Relaxed structures: P-3m1 ZrSe2(0001) on R-3m RbLuS2(0001)

2 cells of ZrSe2(0001) on 2 of RbLuS2(0001), with [11-20] along [11-20]; the film is strained by +4.0% and +4.0% in the plane and −2.4% along its normal. The learned potential PET-MAD placed the film on the substrate, for up to three pairs of terminations. DFT then relaxed up to 6 Å on each side of the interface, with the rest of the substrate held and the rest of the film rigid, and the same atoms of each slab alone.

The interface (6 Lu, 6 Rb, 12 S, 16 Se and 8 Zr atoms), relaxed in r2SCAN+rVV10:
48
Lattice="-1.9743 3.4196 0 -5.9229 -3.4196 0 0 0 60.48" pbc="T T F"
Rb -3.97 -0.012 7.224
S -5.932 -1.142 9.303
S -1.976 -1.139 9.294
Lu -1.967 1.144 10.737
Lu -3.973 -2.29 10.757
S -3.946 0.004 12.204
S -0.012 -0.004 12.204
Rb -5.923 -1.14 14.523
Rb -1.974 -1.14 14.523
S -3.949 -2.28 16.881
S -1.974 1.14 16.881
Lu -3.949 0 18.323
Lu 0 0 18.323
S -5.923 -1.14 19.765
S -1.974 -1.14 19.765
Rb -3.949 -2.28 22.123
Rb -1.974 1.14 22.123
S -5.913 -3.398 24.447
S -3.955 0.012 24.448
Lu -5.935 -1.129 25.922
Lu -1.962 -1.115 25.895
S -3.946 -2.258 27.312
S -1.975 1.157 27.296
Rb -3.938 0.046 29.5
Se -5.915 -1.011 32.249
Se -1.949 -1.009 32.25
Zr -3.936 -2.15 33.774
Zr -1.95 1.275 33.778
Se -5.913 -3.292 35.258
Se -3.934 0.131 35.252
Se -5.906 -0.987 38.317
Se -1.957 -0.987 38.317
Zr -3.93 -2.122 39.818
Zr -1.956 1.297 39.818
Se -5.907 -3.263 41.316
Se -3.932 0.157 41.316
Se -5.906 -0.987 44.363
Se -1.957 -0.987 44.363
Zr -3.93 -2.122 45.864
Zr -1.956 1.297 45.864
Se -5.907 -3.263 47.362
Se -3.932 0.157 47.362
Se -5.913 -0.977 50.379
Se -1.964 -0.977 50.379
Zr -3.941 -2.12 51.868
Zr -1.966 1.3 51.868
Se -5.914 -3.256 53.356
Se -3.94 0.164 53.356

The slab of R-3m RbLuS2(0001) alone (6 Lu, 6 Rb and 12 S atoms), relaxed in r2SCAN+rVV10:
24
Lattice="-1.9743 3.4196 0 -5.9229 -3.4196 0 0 0 35.84" pbc="T T F"
Rb -3.97 -0.012 6.822
S -5.932 -1.142 8.9
S -1.976 -1.139 8.891
Lu -1.967 1.144 10.334
Lu -3.973 -2.29 10.355
S -3.946 0.004 11.801
S -0.012 -0.004 11.802
Rb -5.923 -1.14 14.12
Rb -1.974 -1.14 14.12
S -3.949 -2.28 16.479
S -1.974 1.14 16.479
Lu -3.949 0 17.921
Lu 0 0 17.921
S -5.923 -1.14 19.363
S -1.974 -1.14 19.363
Rb -3.949 -2.28 21.721
Rb -1.974 1.14 21.721
S -5.916 -3.414 24.064
S -3.958 -0.004 24.076
Lu -5.944 -1.151 25.518
Lu -1.956 -1.128 25.502
S -1.97 1.144 26.948
S -3.954 -2.281 26.952
Rb -3.94 0.007 28.977

The strained slab of P-3m1 ZrSe2(0001) alone (16 Se and 8 Zr atoms), relaxed in r2SCAN+rVV10:
24
Lattice="-1.9743 3.4196 0 -5.9229 -3.4196 0 0 0 34.56" pbc="T T F"
Se -5.894 -0.955 6.764
Se -1.946 -0.955 6.764
Zr -3.922 -2.097 8.254
Zr -1.947 1.322 8.254
Se -5.895 -3.232 9.742
Se -3.92 0.187 9.742
Se -5.893 -0.953 12.757
Se -1.945 -0.953 12.757
Zr -3.917 -2.088 14.257
Zr -1.943 1.332 14.257
Se -5.894 -3.228 15.755
Se -3.919 0.191 15.755
Se -5.893 -0.953 18.802
Se -1.945 -0.953 18.802
Zr -3.917 -2.088 20.303
Zr -1.943 1.332 20.303
Se -5.894 -3.228 21.801
Se -3.919 0.191 21.801
Se -5.9 -0.942 24.819
Se -1.951 -0.942 24.819
Zr -3.928 -2.086 26.307
Zr -1.953 1.334 26.307
Se -5.901 -3.222 27.796
Se -3.927 0.198 27.796
